Relaxed structures: V10Ru

Biaxial strain was applied to V10Ru in the (001) plane. Positive strain is tensile. Indices refer to the conventional cell of the ordered crystal (C2/m). On the cubic axes of the simpler crystal in which V and Ru aren't told apart, (001) is of the type {433}. The atoms and the rest of the lattice relaxed, so that the only stress is the imposed one.

V10Ru (C2/m), -2% biaxial strain in the (001) plane, relaxed in r2SCAN:
{"group": "C2/m", "cell": {"a": 11.974, "b": 4.154, "c": 6.584, "beta": 118.78}, "sites": [["Ru", "2a", 0, 0, 0], ["V", "4i", 0.0474, 0.5, 0.7238], ["V", "4i", 0.092, 0, 0.4535], ["V", "4i", 0.1356, 0.5, 0.1815], ["V", "4i", 0.1828, 0, 0.9102], ["V", "4i", 0.2235, 0.5, 0.6334]]}

V10Ru (C2/m), -2% biaxial strain in the (001) plane, relaxed in PBEsol:
{"group": "C2/m", "cell": {"a": 11.909, "b": 4.112, "c": 6.551, "beta": 118.99}, "sites": [["Ru", "2a", 0, 0, 0], ["V", "4i", 0.0471, 0.5, 0.7251], ["V", "4i", 0.0918, 0, 0.4533], ["V", "4i", 0.1363, 0.5, 0.1823], ["V", "4i", 0.1829, 0, 0.9103], ["V", "4i", 0.2238, 0.5, 0.6334]]}

V10Ru (C2/m), -2% biaxial strain in the (001) plane, relaxed in HSE06:
{"group": "C2/m", "cell": {"a": 11.671, "b": 4.248, "c": 6.461, "beta": 117.74}, "sites": [["Ru", "2a", 0, 0, 0], ["V", "4i", 0.0462, 0.5, 0.7203], ["V", "4i", 0.0914, 0, 0.4545], ["V", "4i", 0.1342, 0.5, 0.1801], ["V", "4i", 0.1843, 0, 0.9087], ["V", "4i", 0.2224, 0.5, 0.6319]]}

V10Ru (C2/m), -1% biaxial strain in the (001) plane, relaxed in r2SCAN:
{"group": "C2/m", "cell": {"a": 12.096, "b": 4.197, "c": 6.51, "beta": 119.17}, "sites": [["Ru", "2a", 0, 0, 0], ["V", "4i", 0.0475, 0.5, 0.7228], ["V", "4i", 0.0918, 0, 0.4525], ["V", "4i", 0.1359, 0.5, 0.1815], ["V", "4i", 0.183, 0, 0.9101], ["V", "4i", 0.2234, 0.5, 0.6327]]}

V10Ru (C2/m), -1% biaxial strain in the (001) plane, relaxed in PBEsol:
{"group": "C2/m", "cell": {"a": 12.03, "b": 4.154, "c": 6.483, "beta": 119.38}, "sites": [["Ru", "2a", 0, 0, 0], ["V", "4i", 0.0471, 0.5, 0.7242], ["V", "4i", 0.0918, 0, 0.4528], ["V", "4i", 0.1365, 0.5, 0.1821], ["V", "4i", 0.183, 0, 0.9102], ["V", "4i", 0.2238, 0.5, 0.6329]]}

V10Ru (C2/m), -1% biaxial strain in the (001) plane, relaxed in HSE06:
{"group": "C2/m", "cell": {"a": 11.794, "b": 4.292, "c": 6.333, "beta": 117.44}, "sites": [["Ru", "2a", 0, 0, 0], ["V", "4i", 0.0476, 0.5, 0.722], ["V", "4i", 0.0902, 0, 0.4509], ["V", "4i", 0.1344, 0.5, 0.1814], ["V", "4i", 0.1845, 0, 0.9097], ["V", "4i", 0.2225, 0.5, 0.6294]]}

V10Ru (C2/m), +1% biaxial strain in the (001) plane, relaxed in r2SCAN:
{"group": "C2/m", "cell": {"a": 12.341, "b": 4.281, "c": 6.382, "beta": 120.07}, "sites": [["Ru", "2a", 0, 0, 0], ["V", "4i", 0.047, 0.5, 0.7213], ["V", "4i", 0.0916, 0, 0.4527], ["V", "4i", 0.1363, 0.5, 0.1824], ["V", "4i", 0.1831, 0, 0.9112], ["V", "4i", 0.2236, 0.5, 0.6307]]}

V10Ru (C2/m), +1% biaxial strain in the (001) plane, relaxed in PBEsol:
{"group": "C2/m", "cell": {"a": 12.273, "b": 4.238, "c": 6.362, "beta": 120.29}, "sites": [["Ru", "2a", 0, 0, 0], ["V", "4i", 0.0467, 0.5, 0.7227], ["V", "4i", 0.0919, 0, 0.4536], ["V", "4i", 0.1366, 0.5, 0.1827], ["V", "4i", 0.183, 0, 0.911], ["V", "4i", 0.2239, 0.5, 0.6316]]}

V10Ru (C2/m), +1% biaxial strain in the (001) plane, relaxed in HSE06:
{"group": "C2/m", "cell": {"a": 12.037, "b": 4.379, "c": 6.165, "beta": 117.83}, "sites": [["Ru", "2a", 0, 0, 0], ["V", "4i", 0.0478, 0.5, 0.7231], ["V", "4i", 0.0902, 0, 0.4527], ["V", "4i", 0.1346, 0.5, 0.1828], ["V", "4i", 0.184, 0, 0.914], ["V", "4i", 0.2228, 0.5, 0.6283]]}

V10Ru (C2/m), +2% biaxial strain in the (001) plane, relaxed in r2SCAN:
{"group": "C2/m", "cell": {"a": 12.442, "b": 4.324, "c": 6.322, "beta": 120.43}, "sites": [["Ru", "2a", 0, 0, 0], ["V", "4i", 0.0464, 0.5, 0.3719], ["V", "4i", 0.0917, 0, 0.7292], ["V", "4i", 0.1363, 0.5, 0.0899], ["V", "4i", 0.183, 0, 0.453], ["V", "4i", 0.2237, 0.5, 0.8173]]}

V10Ru (C2/m), +2% biaxial strain in the (001) plane, relaxed in PBEsol:
{"group": "C2/m", "cell": {"a": 12.353, "b": 4.28, "c": 6.307, "beta": 120.48}, "sites": [["Ru", "2a", 0, 0, 0], ["V", "4i", 0.0462, 0.5, 0.3704], ["V", "4i", 0.0921, 0, 0.7291], ["V", "4i", 0.1366, 0.5, 0.09], ["V", "4i", 0.183, 0, 0.4536], ["V", "4i", 0.2241, 0.5, 0.8171]]}

V10Ru (C2/m), +2% biaxial strain in the (001) plane, relaxed in HSE06:
{"group": "C2/m", "cell": {"a": 12.156, "b": 4.422, "c": 6.115, "beta": 118.48}, "sites": [["Ru", "2a", 0, 0, 0], ["V", "4i", 0.0473, 0.5, 0.723], ["V", "4i", 0.0908, 0, 0.4544], ["V", "4i", 0.1348, 0.5, 0.1826], ["V", "4i", 0.1836, 0, 0.9153], ["V", "4i", 0.2227, 0.5, 0.6287]]}

V10Ru (C2/m), +2% biaxial strain in the (001) plane, other dimensions held, relaxed in r2SCAN:
{"group": "C2/m", "cell": {"a": 12.463, "b": 4.324, "c": 6.478, "beta": 120.09}, "sites": [["Ru", "2a", 0, 0, 0], ["V", "4i", 0.0471, 0.5, 0.7209], ["V", "4i", 0.0914, 0, 0.4517], ["V", "4i", 0.1362, 0.5, 0.182], ["V", "4i", 0.183, 0, 0.9111], ["V", "4i", 0.2232, 0.5, 0.6302]]}

V10Ru (C2/m), +2% biaxial strain in the (001) plane, other dimensions held, relaxed in PBEsol:
{"group": "C2/m", "cell": {"a": 12.395, "b": 4.28, "c": 6.452, "beta": 120.31}, "sites": [["Ru", "2a", 0, 0, 0], ["V", "4i", 0.0468, 0.5, 0.7223], ["V", "4i", 0.0918, 0, 0.4526], ["V", "4i", 0.1365, 0.5, 0.1822], ["V", "4i", 0.183, 0, 0.9109], ["V", "4i", 0.2237, 0.5, 0.6311]]}

V10Ru (C2/m), +2% biaxial strain in the (001) plane, other dimensions held, relaxed in HSE06:
{"group": "C2/m", "cell": {"a": 12.154, "b": 4.422, "c": 6.267, "beta": 118.03}, "sites": [["Ru", "2a", 0, 0, 0], ["V", "4i", 0.048, 0.5, 0.7229], ["V", "4i", 0.0898, 0, 0.4511], ["V", "4i", 0.1345, 0.5, 0.1828], ["V", "4i", 0.1839, 0, 0.9139], ["V", "4i", 0.2224, 0.5, 0.6273]]}
